Relaxed crystal structures

UPd2Cd2 (I4/mmm), relaxed in r2SCAN:
{"group": "I4/mmm", "cell": {"a": 3.242, "c": 18.511}, "sites": [["U", "2a", 0, 0, 0], ["Pd", "4e", 0, 0, 0.3958], ["Cd", "4e", 0, 0, 0.1946]]}

Li2UPd2 (I4/mmm), relaxed in r2SCAN:
{"group": "I4/mmm", "cell": {"a": 3.278, "c": 16.137}, "sites": [["U", "2a", 0, 0, 0], ["Pd", "4e", 0, 0, 0.3844], ["Li", "4e", 0, 0, 0.2021]]}

UPt2Cd2 (I4/mmm), relaxed in r2SCAN:
{"group": "I4/mmm", "cell": {"a": 3.291, "c": 18.19}, "sites": [["U", "2a", 0, 0, 0], ["Pt", "4e", 0, 0, 0.4005], ["Cd", "4e", 0, 0, 0.1943]]}

UPt2Au2 (I4/mmm), relaxed in r2SCAN:
{"group": "I4/mmm", "cell": {"a": 3.436, "c": 15.777}, "sites": [["U", "2a", 0, 0, 0], ["Pt", "4e", 0, 0, 0.3937], ["Au", "4e", 0, 0, 0.2042]]}

Li2UPt2 (I4/mmm), relaxed in r2SCAN:
{"group": "I4/mmm", "cell": {"a": 3.352, "c": 15.435}, "sites": [["U", "2a", 0, 0, 0], ["Pt", "4e", 0, 0, 0.3869], ["Li", "4e", 0, 0, 0.2037]]}
